Relaxed structures: Pmn21 Ag3PS4(100) on C2/m CuNbO3(110)

1 cell of Ag3PS4(100) on 1 of CuNbO3(110), with [001] along [1-10]; the film is strained by −1.1% and −3.7% in the plane and +3.1% along its normal. The learned potential PET-MAD placed the film on the substrate, for up to three pairs of terminations. DFT then relaxed up to 6 Å on each side of the interface, with the rest of the substrate held and the rest of the film rigid, and the same atoms of each slab alone.

The interface (18 Ag, 16 Cu, 16 Nb, 48 O, 6 P and 24 S atoms), relaxed in r2SCAN+rVV10:
128
Lattice="6.34 0 0 0.1782 6.6822 0 0 0 64" pbc="T T F"
O 5.029 2.11 7.763
O 1.868 6.198 8.833
O 4.343 4.659 9.02
O 0.819 3.576 9.132
Nb 5.327 2.837 9.278
Cu 2.504 1.007 9.436
Nb 2.397 4.598 9.478
Cu 5.104 6.234 9.742
O 3.296 2.572 9.99
O 5.754 1.14 10.326
O 2.518 4.735 11.353
O 5.162 3.301 11.598
Cu 3.436 6.253 11.904
O 1.467 2.174 12.037
Nb 3.247 2.834 12.081
Cu 5.875 4.878 12.156
Nb 6.096 1.383 12.315
O 4.009 1.133 12.54
O 0.35 6.369 12.74
O 3.314 3.71 13.713
O 5.967 2.222 14.108
O 2.766 6.279 14.989
O 5.272 4.775 15.382
Nb 3.24 4.61 15.451
Cu 3.376 1.073 15.658
O 1.5 3.758 15.744
Nb 6.135 3.011 15.787
Cu 5.967 6.359 16.075
O 4.085 2.654 16.253
O 0.253 1.257 16.645
O 3.404 4.825 17.473
O 5.912 3.428 17.866
Cu 4.208 6.406 18.044
Nb 3.862 3.071 18.332
O 2.157 2.324 18.375
Cu 0.28 5.009 18.461
O 4.725 1.307 18.737
Nb 0.417 1.472 18.668
O 1.069 6.485 19.13
O 4.03 3.86 20.011
O 0.342 2.372 20.406
O 3.481 6.429 21.286
Nb 3.955 4.76 21.749
O 5.987 4.925 21.679
Cu 4.092 1.224 21.955
O 2.216 3.908 22.042
Nb 0.51 3.161 22.084
Cu 0.342 6.509 22.373
O 4.8 2.804 22.55
O 0.969 1.407 22.943
O 4.119 4.975 23.771
O 0.287 3.578 24.164
Cu 4.924 6.556 24.341
Nb 4.577 3.221 24.63
O 2.872 2.474 24.672
Cu 0.996 5.159 24.759
O 5.44 1.457 25.035
Nb 1.133 1.622 24.965
O 1.784 6.635 25.428
O 4.745 4.01 26.309
O 1.058 2.522 26.703
O 4.206 6.548 27.67
O 0.358 5.064 27.953
Nb 4.631 4.853 28.085
Cu 4.813 1.357 28.278
Nb 1.164 3.32 28.376
O 2.903 4.053 28.391
Cu 1.055 6.643 28.604
O 5.525 2.933 28.84
O 1.716 1.511 29.171
O 4.91 5.102 30.09
O 1.021 3.672 30.495
Cu 5.729 6.673 30.674
O 3.565 2.621 30.987
Nb 5.309 3.377 31.05
Cu 1.795 5.236 31.025
Nb 1.902 1.646 31.126
O 6.253 1.567 31.376
O 2.518 0.014 31.551
O 5.374 4.116 32.656
S 2.271 2.581 33.579
Ag 0.78 4.81 33.661
S 5.636 1.435 34.559
S 2.331 6.198 34.848
P 1.297 1.416 34.966
Ag 4.92 5.979 35.393
Ag 1.223 4.782 36.581
Ag 4.301 1.928 36.676
S 1.791 2.241 36.792
S 5.137 4.314 37.212
S 5.048 0.6 38.752
S 2.401 5.343 38.809
P 4.442 5.385 38.84
Ag 1.249 0.999 39.005
S 5.06 4.397 40.539
Ag 4.204 1.978 40.629
Ag 1.102 4.858 40.995
S 1.812 2.385 41.065
S 5.496 1.349 42.75
P 1.193 1.37 42.749
Ag 4.745 5.678 42.754
S 2.2 6.176 42.752
S 1.808 2.385 44.434
Ag 1.1 4.862 44.511
Ag 4.199 1.978 44.871
S 5.058 4.396 44.966
S 5.179 0.586 46.645
Ag 1.397 1.153 46.647
P 4.46 5.423 46.65
S 2.421 5.45 46.65
S 5.06 4.397 48.331
Ag 4.204 1.978 48.421
Ag 1.102 4.858 48.787
S 1.812 2.385 48.858
S 5.496 1.349 50.542
P 1.193 1.37 50.541
Ag 4.745 5.678 50.546
S 2.2 6.176 50.545
S 1.875 2.471 52.157
Ag 1.402 4.957 52.647
Ag 4.266 2.107 52.706
S 5.218 4.487 52.808
Ag 1.725 0.775 53.871
S 5.423 0.603 54.303
P 4.711 5.428 54.596
S 2.685 5.405 54.9
Ag 5.201 2.467 55.665
S 5.621 4.688 56.246

The strained slab of Pmn21 Ag3PS4(100) alone (18 Ag, 6 P and 24 S atoms), relaxed in r2SCAN+rVV10:
48
Lattice="6.34 0 0 0.1782 6.6822 0 0 0 38.4" pbc="T T F"
S 2.291 2.076 7.674
Ag 1.934 4.318 8.234
S 5.671 1.393 8.974
P 1.355 1.351 9.309
S 2.404 6.156 9.577
Ag 5.029 6.058 10.062
Ag 4.364 1.949 11.144
S 1.848 2.27 11.121
Ag 1.174 4.737 11.173
S 5.12 4.311 11.766
S 5.079 0.623 13.267
Ag 1.309 1.138 13.391
S 2.402 5.429 13.361
P 4.441 5.419 13.384
S 5.069 4.41 15.061
Ag 4.212 1.99 15.151
Ag 1.111 4.871 15.517
S 1.82 2.398 15.587
P 1.201 1.383 17.271
S 5.504 1.362 17.271
Ag 4.753 5.691 17.276
S 2.208 6.189 17.274
S 1.816 2.398 18.956
Ag 1.108 4.874 19.033
Ag 4.208 1.991 19.393
S 5.067 4.409 19.488
S 5.187 0.599 21.167
Ag 1.406 1.165 21.169
P 4.468 5.436 21.171
S 2.43 5.463 21.171
Ag 4.212 1.99 22.943
S 5.069 4.41 22.853
Ag 1.111 4.871 23.309
S 1.82 2.398 23.38
P 1.201 1.383 25.063
S 5.504 1.362 25.064
Ag 4.753 5.691 25.068
S 2.208 6.189 25.066
S 1.883 2.484 26.678
Ag 4.275 2.119 27.228
Ag 1.41 4.97 27.169
S 5.226 4.5 27.33
Ag 1.733 0.787 28.393
S 5.431 0.616 28.824
P 4.72 5.441 29.118
S 2.693 5.418 29.422
Ag 5.209 2.48 30.187
S 5.629 4.701 30.768

The interface (18 Ag, 16 Cu, 16 Nb, 48 O, 6 P and 24 S atoms), relaxed in r2SCAN+rVV10:
128
Lattice="6.34 0 0 0.1782 6.6822 0 0 0 64" pbc="T T F"
O 2.152 4.808 7.772
O 4.489 3.447 8.208
Cu 2.86 6.419 8.201
Cu 5.193 5.119 8.31
O 0.738 2.466 8.425
O 5.731 0.064 8.555
O 3.358 1.391 8.617
Nb 2.476 3.261 8.663
Nb 5.354 1.785 8.949
O 2.53 3.653 10.464
O 5.346 2.052 10.822
O 1.981 6.176 11.781
O 4.552 4.629 12.123
Nb 2.528 4.519 12.215
Cu 2.633 0.952 12.428
O 0.779 3.616 12.503
Nb 5.434 2.862 12.553
Cu 5.243 6.211 12.83
O 3.383 2.518 12.989
O 5.878 1.107 13.397
O 2.688 4.675 14.225
O 5.197 3.278 14.618
Cu 3.493 6.256 14.795
O 1.441 2.174 15.126
Nb 3.146 2.921 15.084
Cu 5.905 4.859 15.213
Nb 6.042 1.322 15.419
O 4.01 1.157 15.489
O 0.354 6.335 15.882
O 3.314 3.71 16.762
O 5.967 2.222 17.157
O 2.766 6.279 18.038
O 5.272 4.775 18.431
Nb 3.24 4.61 18.5
Cu 3.376 1.073 18.707
Nb 6.135 3.011 18.836
O 1.5 3.758 18.793
Cu 5.967 6.359 19.124
O 4.085 2.654 19.302
O 0.253 1.257 19.695
O 3.404 4.825 20.522
O 5.912 3.428 20.915
Cu 4.208 6.406 21.093
O 2.157 2.324 21.424
Nb 3.862 3.071 21.381
Cu 0.28 5.009 21.51
Nb 0.417 1.472 21.717
O 4.725 1.307 21.786
O 1.069 6.485 22.179
O 4.03 3.86 23.06
O 0.342 2.372 23.455
O 3.481 6.429 24.335
O 5.987 4.925 24.728
Nb 3.955 4.76 24.798
Cu 4.092 1.224 25.004
Nb 0.51 3.161 25.133
O 2.216 3.908 25.091
Cu 0.342 6.509 25.422
O 4.8 2.804 25.599
O 0.969 1.407 25.992
O 4.119 4.975 26.82
O 0.282 3.577 27.22
Cu 4.934 6.546 27.393
O 2.871 2.455 27.688
Nb 4.565 3.211 27.664
Cu 0.996 5.153 27.801
Nb 1.126 1.617 28.024
O 5.44 1.448 28.09
O 1.782 6.626 28.459
O 4.678 3.995 29.357
O 1.115 2.533 29.757
O 4.285 6.391 30.906
Nb 4.556 4.615 31.184
Cu 4.772 1.288 31.383
O 0.266 4.983 31.431
Nb 1.08 3.125 31.513
O 2.824 3.94 31.617
O 5.454 2.9 31.843
Cu 0.892 6.618 31.974
O 1.347 1.565 32.529
Ag 3.029 0.567 33.521
S 4.722 5.339 33.804
S 1.594 4.286 34.572
S 4.369 2.247 34.905
P 3.6 4.151 35.058
Ag 0.601 2.143 35.368
Ag 3.221 0.83 36.573
Ag 0.167 4.712 36.727
S 3.962 4.957 36.914
S 0.807 0.419 37.175
P 0.127 1.441 38.843
S 4.43 1.36 38.812
S 0.907 3.34 38.763
Ag 3.439 3.669 39.092
S 0.754 0.461 40.547
Ag 6.415 4.723 40.638
Ag 3.135 0.922 41.004
S 4.023 5.131 41.074
Ag 0.438 1.742 42.762
S 4.233 2.24 42.761
S 1.367 4.095 42.758
P 3.404 4.116 42.758
S 4.019 5.131 44.443
Ag 3.133 0.925 44.52
Ag 6.411 4.724 44.88
S 0.752 0.46 44.975
P 0.153 1.487 46.658
S 4.454 1.514 46.658
S 1.05 3.332 46.654
Ag 3.609 3.898 46.655
S 0.754 0.461 48.34
Ag 6.415 4.723 48.43
Ag 3.135 0.922 48.796
S 4.023 5.131 48.866
P 3.404 4.116 50.55
Ag 0.438 1.742 50.555
S 4.233 2.24 50.553
S 1.367 4.095 50.551
S 4.086 5.217 52.165
Ag 3.435 1.02 52.655
Ag 0.138 4.852 52.714
S 0.911 0.551 52.817
Ag 3.936 3.52 53.88
S 1.294 3.349 54.311
P 0.404 1.492 54.605
S 4.718 1.468 54.909
Ag 1.072 5.213 55.673
S 1.314 0.752 56.255
